Relaxed structures: I4mm Pb2ZrTiO6(100) [perovskite (110)] on Fm-3m GeTe(110)

1 cell of Pb2ZrTiO6(100) on 2 of GeTe(110), with [010] along [001]; the film is strained by +4.6% and +1.5% in the plane and −1.6% along its normal. The learned potential PET-MAD placed the film on the substrate, for up to three pairs of terminations. DFT then relaxed up to 6 Å on each side of the interface, with the rest of the substrate held and the rest of the film rigid, and the same atoms of each slab alone.

The interface (22 Ge, 42 O, 14 Pb, 22 Te, 7 Ti and 7 Zr atoms), relaxed in r2SCAN+rVV10:
114
Lattice="0 5.9447 0 -8.4071 0 0 0 0 56" pbc="T T F"
Te -8.405 2.885 6.99
Te -4.201 2.885 6.99
Ge -8.404 0.172 7.284
Ge -4.2 0.172 7.284
Ge -6.302 3.04 8.878
Ge -2.098 3.04 8.878
Te -6.303 5.878 9.12
Te -2.099 5.878 9.12
Te -4.204 2.919 11.321
Te 0 2.919 11.321
Ge -8.405 0.193 11.404
Ge -4.202 0.193 11.404
Te -6.305 0 13.357
Te -2.102 0 13.357
Ge -6.305 2.972 13.357
Ge -2.102 2.972 13.357
Ge -4.204 0 15.458
Ge 0 0 15.458
Te -4.204 2.972 15.458
Te 0 2.972 15.458
Te -6.305 0 17.56
Te -2.102 0 17.56
Ge -6.305 2.972 17.56
Ge -2.102 2.972 17.56
Ge -4.204 0 19.662
Ge 0 0 19.662
Te -4.204 2.972 19.662
Te 0 2.972 19.662
Te -6.305 0 21.764
Te -2.102 0 21.764
Ge -6.305 2.972 21.764
Ge -2.102 2.972 21.764
Ge -4.343 0.121 23.871
Ge -0.146 0.098 23.891
Te -0.034 2.943 23.878
Te -4.227 2.96 23.917
Te -6.265 0 25.933
Ge -6.34 3.133 25.86
Te -2.074 5.897 25.964
Ge -2.252 3.093 26.124
Ge -4.417 0.201 28.077
Te -4.426 3.019 28.093
Ge -0.19 5.916 28.069
Te -0.232 2.804 28.282
O -5.28 0.171 29.739
O -1.018 5.767 29.739
Pb -3.105 4.088 30.707
Pb -7.322 4.113 30.87
Zr -1.041 1.36 30.999
Ti -5.244 1.368 31.101
O -3.041 1.67 31.066
O -7.133 1.664 31.203
O -5.041 3.227 31.955
O -0.867 3.308 32.084
O -5.039 0.234 32.493
O -0.859 0.16 32.566
O -7.166 4.539 33.639
Pb -7.388 1.087 33.703
Zr -5.177 4.325 33.696
Ti -1.039 4.349 33.667
O -2.879 4.516 33.703
Pb -3.215 1.216 33.771
O -0.799 2.932 34.959
O -4.949 2.786 35.077
O -4.909 5.892 35.12
O -0.719 5.764 35.151
O -7.042 1.349 36.476
O -2.941 1.279 36.475
Ti -5.225 1.511 36.477
Zr -0.975 1.479 36.476
Pb -7.575 4.549 36.481
Pb -3.246 4.767 36.477
O -4.911 5.887 37.825
O -4.953 2.786 37.872
O -0.706 2.92 37.916
O -0.746 5.758 37.874
Pb -3.372 1.577 39.278
Pb -7.45 1.795 39.274
O -7.144 4.252 39.272
O -2.838 4.321 39.273
Zr -5.178 4.451 39.272
Ti -1.021 4.483 39.273
O -0.708 2.915 40.622
O -4.949 2.786 40.671
O -0.75 5.759 40.669
O -4.909 5.892 40.713
O -7.042 1.349 42.069
O -2.941 1.279 42.068
Ti -5.225 1.511 42.07
Zr -0.975 1.479 42.069
Pb -7.575 4.549 42.075
Pb -3.246 4.767 42.071
O -4.911 5.887 43.419
O -4.953 2.786 43.466
O -0.706 2.92 43.51
O -0.746 5.758 43.468
Pb -7.398 1.83 44.74
O -2.869 4.32 44.848
Zr -5.112 4.431 44.847
O -7.109 4.221 44.932
Ti -1.038 4.507 44.89
Pb -3.185 1.732 45.028
O -0.799 2.815 45.989
O -4.963 5.874 46.343
O -4.899 2.867 46.404
O -0.751 5.591 46.363
Ti -5.388 1.337 47.492
O -2.748 1.228 47.55
O -7.243 1.348 47.608
Pb -7.504 4.615 47.574
Zr -0.871 1.867 47.679
Pb -3.352 5.095 48.062
O -0.76 3.496 48.688
O -4.91 0.606 48.994

The strained slab of I4mm Pb2ZrTiO6(100) [perovskite (110)] alone (42 O, 14 Pb, 7 Ti and 7 Zr atoms), relaxed in r2SCAN+rVV10:
70
Lattice="0 5.9447 0 -8.4071 0 0 0 0 33.6" pbc="T T F"
O -1.205 0.531 7.011
O -4.881 1.012 7.114
Pb -3.184 5.495 7.364
Zr -0.935 1.412 8.681
Ti -5.258 1.541 8.731
O -7.172 1.832 8.713
Pb -7.282 4.236 8.819
O -2.982 1.253 8.972
O -4.987 3.257 9.542
O -0.891 3.317 9.699
O -5.217 0.192 10.014
O -0.62 0.025 10.072
O -7.108 4.43 11.174
Pb -3.191 1.2 11.309
Zr -5.056 4.333 11.265
Ti -1.037 4.353 11.255
O -2.861 4.622 11.339
Pb -7.283 1.062 11.372
O -0.799 2.979 12.578
O -4.949 2.808 12.675
O -0.656 5.814 12.707
O -4.909 5.914 12.718
O -2.94 1.302 14.073
O -7.042 1.371 14.074
Ti -5.224 1.533 14.075
Zr -0.974 1.501 14.074
Pb -7.575 4.571 14.079
Pb -3.246 4.789 14.076
O -4.911 5.909 15.424
O -4.953 2.808 15.471
O -0.705 2.942 15.515
O -0.746 5.78 15.472
Pb -3.371 1.599 16.876
Pb -7.45 1.817 16.873
O -7.144 4.274 16.87
O -2.838 4.343 16.871
Zr -5.178 4.473 16.871
Ti -1.021 4.505 16.872
O -0.707 2.937 18.22
O -4.949 2.808 18.269
O -0.749 5.781 18.267
O -4.909 5.914 18.311
O -2.94 1.302 19.667
O -7.042 1.371 19.668
Ti -5.224 1.533 19.669
Zr -0.974 1.501 19.668
Pb -7.575 4.571 19.673
Pb -3.246 4.789 19.669
O -4.911 5.909 21.017
O -4.953 2.808 21.064
O -0.705 2.942 21.108
O -0.746 5.78 21.066
Pb -7.398 1.852 22.338
O -2.869 4.342 22.447
Zr -5.112 4.453 22.446
O -7.108 4.243 22.53
Ti -1.038 4.529 22.488
Pb -3.184 1.754 22.626
O -0.798 2.837 23.588
O -4.962 5.896 23.942
O -4.899 2.889 24.003
O -0.75 5.613 23.962
O -2.748 1.25 25.148
Ti -5.388 1.359 25.091
O -7.242 1.37 25.206
Pb -7.503 4.637 25.173
Zr -0.871 1.889 25.277
Pb -3.351 5.117 25.66
O -0.76 3.519 26.287
O -4.909 0.628 26.592
